Relaxed structures: P63/mmc La(0001) on Fd-3m YNi2(111)

7 cells of La(0001) on 4 of YNi2(111), with [41-50] along [10-1]; the film is strained by +1.2% and +1.2% in the plane and −1.2% along its normal. The learned potential PET-MAD placed the film on the substrate, for up to three pairs of terminations. DFT then relaxed up to 6 Å on each side of the interface, with the rest of the substrate held and the rest of the film rigid, and the same atoms of each slab alone.

The interface (La28Ni48Y24), relaxed in r2SCAN+rVV10:
100
Lattice="10.0423 0 0 -5.0211 8.6969 0 0 0 35.84" pbc="T T F"
Y 0.013 2.9 6.815
Y 5.034 2.9 6.815
Y -2.498 7.248 6.815
Y 2.523 7.248 6.815
Ni 1.253 0.721 8.331
Ni 3.764 0.725 8.331
Ni 6.274 0.721 8.331
Ni 8.786 0.725 8.331
Ni 2.513 2.896 8.331
Ni 7.534 2.896 8.331
Ni -1.257 5.069 8.331
Ni 1.254 5.073 8.331
Ni 3.764 5.069 8.331
Ni 6.275 5.073 8.331
Ni 0.002 7.244 8.331
Ni 5.023 7.244 8.331
Y 0.001 2.898 9.858
Y 5.023 2.898 9.858
Y -2.509 7.246 9.858
Y 2.512 7.246 9.858
Ni 2.511 1.449 10.354
Ni 7.532 1.449 10.354
Ni 0 5.798 10.354
Ni 5.021 5.798 10.354
Y 2.51 4.346 10.864
Y 7.531 4.346 10.864
Y -0.001 8.695 10.864
Y 5.021 8.695 10.864
Ni 2.511 0 12.39
Ni 7.532 0 12.39
Ni -1.255 2.174 12.39
Ni 1.255 2.174 12.39
Ni 3.766 2.174 12.39
Ni 6.276 2.174 12.39
Ni 0 4.348 12.39
Ni 5.021 4.348 12.39
Ni -3.766 6.523 12.39
Ni -1.255 6.523 12.39
Ni 1.255 6.523 12.39
Ni 3.766 6.523 12.39
Y 0 0.024 13.916
Y 5.023 0.001 13.936
Y -2.489 4.339 13.919
Y 2.489 4.335 13.917
Ni -0.001 2.899 14.398
Ni 5.024 2.89 14.434
Ni 2.5 7.25 14.434
Ni -2.504 7.254 14.432
Y 5.018 5.797 14.869
Y 2.553 1.424 15
Y 7.489 1.427 14.998
Y 0 5.849 14.999
Ni -0.007 1.434 16.387
Ni -1.267 3.637 16.384
Ni 1.275 3.627 16.386
Ni 5.023 1.478 16.523
Ni 3.785 3.601 16.463
Ni 6.261 3.607 16.47
Ni -2.504 5.828 16.462
Ni 2.504 5.817 16.469
Ni -3.745 7.967 16.468
Ni -1.275 7.957 16.52
Ni 1.281 7.96 16.526
Ni 3.741 7.967 16.459
Y 5.008 5.8 17.889
Y 2.052 1.693 18.103
Y 7.972 1.722 18.106
Y 0.025 5.255 18.104
Ni 5.023 0.004 18.384
Ni 2.68 4.414 18.48
Ni 7.395 4.452 18.464
Ni 5.005 8.525 18.469
La 4.994 2.548 19.428
La -2.206 7.401 19.394
La 2.204 7.443 19.427
La -0.058 0.711 20.977
La -1.878 4.031 20.975
La 1.917 3.965 20.999
La 5.033 5.768 21.185
La 2.918 0.473 22.967
La 6.532 1.583 23.001
La 0.738 6.632 22.988
La 0.051 2.925 23.619
La 3.775 3.949 23.707
La -2.77 5.659 23.67
La 4.066 7.888 23.725
La 0.687 0.767 26.497
La 4.274 2.009 26.497
La 7.86 3.251 26.497
La 1.404 4.494 26.497
La 4.991 5.736 26.497
La -1.465 6.979 26.497
La 2.122 8.221 26.497
La 8.578 1.177 29.238
La 2.123 2.42 29.238
La 5.709 3.662 29.238
La -0.747 4.904 29.238
La 2.84 6.147 29.238
La -3.616 7.389 29.238
La -0.029 8.632 29.238

The strained slab of P63/mmc La(0001) alone (La28), relaxed in r2SCAN+rVV10:
28
Lattice="10.0423 0 0 -5.0211 8.6969 0 0 0 21.6" pbc="T T F"
La 0.678 0.865 6.502
La 4.265 2.108 6.502
La 7.851 3.35 6.502
La 1.396 4.593 6.502
La 4.982 5.835 6.502
La -1.474 7.077 6.502
La 2.113 8.32 6.502
La 2.967 0.414 9.293
La 6.553 1.657 9.293
La 0.098 2.899 9.293
La 3.684 4.142 9.293
La -2.771 5.384 9.293
La 0.815 6.626 9.293
La 4.402 7.869 9.293
La 0.701 0.834 12.34
La 4.287 2.076 12.34
La 7.874 3.319 12.34
La 1.418 4.561 12.34
La 5.004 5.803 12.34
La -1.451 7.046 12.34
La 2.135 8.288 12.34
La 5.005 0.002 15.081
La 8.592 1.244 15.081
La 2.136 2.487 15.081
La 5.723 3.729 15.081
La -0.733 4.972 15.081
La 2.853 6.214 15.081
La -3.602 7.457 15.081

The interface (La28Ni48Y24), relaxed in r2SCAN+rVV10:
100
Lattice="10.0423 0 0 -5.0211 8.6969 0 0 0 34.56" pbc="T T F"
Ni 1.246 0.717 6.546
Ni 3.77 0.719 6.544
Ni 6.267 0.717 6.546
Ni 8.791 0.719 6.544
Ni 2.508 2.905 6.545
Ni 7.529 2.905 6.545
Ni -1.264 5.066 6.546
Ni 1.26 5.067 6.544
Ni 3.757 5.066 6.546
Ni 6.281 5.067 6.544
Ni -0.003 7.254 6.545
Ni 5.019 7.254 6.545
Y -0.001 2.897 7.607
Y 5.021 2.897 7.607
Y -2.511 7.245 7.607
Y 2.51 7.245 7.607
Ni 2.51 1.448 8.486
Ni 7.531 1.448 8.486
Ni -0.001 5.796 8.486
Ni 5.02 5.796 8.486
Y 2.51 4.346 8.932
Y 7.531 4.346 8.932
Y -0.001 8.695 8.932
Y 5.02 8.695 8.932
Ni -1.246 2.18 10.466
Ni 1.243 2.181 10.467
Ni 3.775 2.18 10.466
Ni 6.264 2.181 10.467
Ni -0.001 4.334 10.467
Ni 5.021 4.334 10.467
Ni -3.757 6.529 10.466
Ni -1.268 6.529 10.467
Ni 1.265 6.529 10.466
Ni 3.753 6.529 10.467
Ni -2.511 8.683 10.467
Ni 2.51 8.683 10.467
Y 0.002 0.016 12.008
Y 5.019 0.017 12.015
Y 2.512 4.334 12.012
Y 7.532 4.332 11.999
Ni 0.007 2.897 12.515
Ni 5.015 2.887 12.521
Ni -2.506 7.256 12.495
Ni 2.507 7.261 12.501
Y 0 5.797 12.936
Y 5.02 5.801 12.933
Y 2.509 1.45 13.026
Y 7.532 1.452 13.012
Ni -2.509 5.808 14.52
Ni 2.512 5.815 14.533
Ni 5.018 1.442 14.64
Ni 0.013 1.458 14.587
Ni -1.247 3.63 14.554
Ni 1.261 3.633 14.592
Ni 3.762 3.589 14.594
Ni 6.275 3.59 14.556
Ni -3.762 7.957 14.561
Ni -1.274 7.986 14.573
Ni 1.277 7.997 14.577
Ni 3.77 7.967 14.561
Y 5.015 5.7 15.931
Y 0.006 5.906 15.928
Y 2.472 1.41 16.113
Y 7.605 1.45 16.079
Ni 2.539 4.39 16.642
Ni 7.518 4.361 16.559
Ni 5.035 8.663 16.61
Ni 0.015 8.651 16.709
Y 0.039 3.097 17.112
Y -2.561 7.125 17.127
Y 2.569 7.206 17.122
Y 5.034 2.834 17.213
La -0.23 0.872 19.446
La 7.453 4.275 19.433
La 4.733 6.066 19.513
La 2.666 3.521 19.598
La 0.337 6.008 19.576
La 6.243 0.488 19.719
La 2.808 0.17 19.764
La 5.544 3.059 22.285
La -0.681 4.035 22.374
La 8.633 0.43 22.549
La 2.691 5.656 22.479
La -3.561 6.698 22.512
La -0.116 7.968 22.603
La 1.999 1.862 22.696
La 6.172 0.948 25.527
La -0.284 2.191 25.527
La 3.303 3.433 25.527
La 6.889 4.675 25.527
La 0.434 5.918 25.527
La 4.02 7.16 25.527
La -2.436 8.403 25.527
La 0.435 0.116 28.268
La 4.021 1.359 28.268
La 7.608 2.601 28.268
La 1.152 3.844 28.268
La 4.738 5.086 28.268
La -1.717 6.328 28.268
La 1.869 7.571 28.268

The interface (La28Ni48Y24), relaxed in r2SCAN+rVV10:
100
Lattice="10.0423 0 0 -5.0211 8.6969 0 0 0 35.84" pbc="T T F"
Ni 0.004 0.003 7.007
Ni 5.025 0.003 7.007
Ni -2.506 4.351 7.007
Ni 2.515 4.351 7.007
Y 0.005 2.894 7.091
Y 5.026 2.894 7.091
Y -2.506 7.242 7.091
Y 2.515 7.242 7.091
Ni 1.272 0.734 8.835
Ni 3.747 0.733 8.833
Ni 6.293 0.734 8.835
Ni 8.768 0.733 8.833
Ni 2.511 2.877 8.834
Ni 7.532 2.877 8.834
Ni -1.238 5.082 8.835
Ni 1.237 5.082 8.833
Ni 3.783 5.082 8.835
Ni 6.258 5.082 8.833
Ni 0.001 7.226 8.834
Ni 5.022 7.226 8.834
Y 0 2.897 10.288
Y 5.021 2.897 10.288
Y -2.511 7.245 10.288
Y 2.511 7.245 10.288
Ni 2.51 1.449 10.866
Ni 7.532 1.449 10.866
Ni 0 5.797 10.866
Ni 5.021 5.797 10.866
Y 2.51 4.345 11.33
Y 7.531 4.345 11.33
Y 0 8.694 11.33
Y 5.021 8.694 11.33
Ni 2.511 0 12.88
Ni 7.532 0 12.88
Ni -1.255 2.174 12.88
Ni 1.255 2.174 12.88
Ni 3.766 2.174 12.88
Ni 6.276 2.174 12.88
Ni 0 4.348 12.88
Ni 5.021 4.348 12.88
Ni -3.766 6.523 12.88
Ni -1.255 6.523 12.88
Ni 1.255 6.523 12.88
Ni 3.766 6.523 12.88
Y 5.027 0.001 14.383
Y -2.507 4.346 14.394
Y 2.515 4.344 14.377
Y -5.015 8.693 14.373
Ni 2.503 7.25 14.817
Ni 0.018 2.894 14.963
Ni 5.012 2.888 14.969
Ni -2.507 7.258 14.968
Y 2.523 1.444 15.426
Y 7.533 1.523 15.493
Y -0.059 5.764 15.487
Y 5.089 5.756 15.492
Ni 2.495 5.797 16.742
Ni 3.784 7.951 16.733
Ni 1.257 8.005 16.772
Ni -0.007 1.437 16.993
Ni 5.043 1.432 17.035
Ni -1.265 3.629 17.031
Ni 3.748 3.641 17.015
Ni 6.29 3.635 17.013
Ni 1.256 3.657 17.013
Ni -2.498 5.789 17.023
Ni -3.8 7.96 17.016
Ni -1.238 7.975 17.017
Y 7.681 0.689 18.548
Y 2.459 1.452 18.462
Y 4.332 6.113 18.546
Y 0.633 6.218 18.54
La 5.611 3.184 19.498
La -2.536 6.57 19.536
La -0.633 3.301 19.566
La 5.282 0.072 20.786
La 2.29 4.498 20.841
La 5.034 8.446 20.873
La 2.532 1.446 21.671
La 8.216 2.196 22.988
La 5.333 4.753 22.974
La -0.971 6.011 23.013
La 2.486 7.262 23.187
La 4.905 1.049 23.944
La 1.59 3.66 23.934
La -4.023 8.226 23.935
La 8.918 0.147 26.586
La 2.462 1.39 26.586
La 6.049 2.632 26.586
La -0.407 3.875 26.586
La 3.18 5.117 26.586
La -3.276 6.36 26.586
La 0.311 7.602 26.586
La 6.767 0.558 29.327
La 0.311 1.8 29.327
La 3.898 3.043 29.327
La 7.485 4.285 29.327
La 1.029 5.528 29.327
La 4.615 6.77 29.327
La -1.84 8.012 29.327
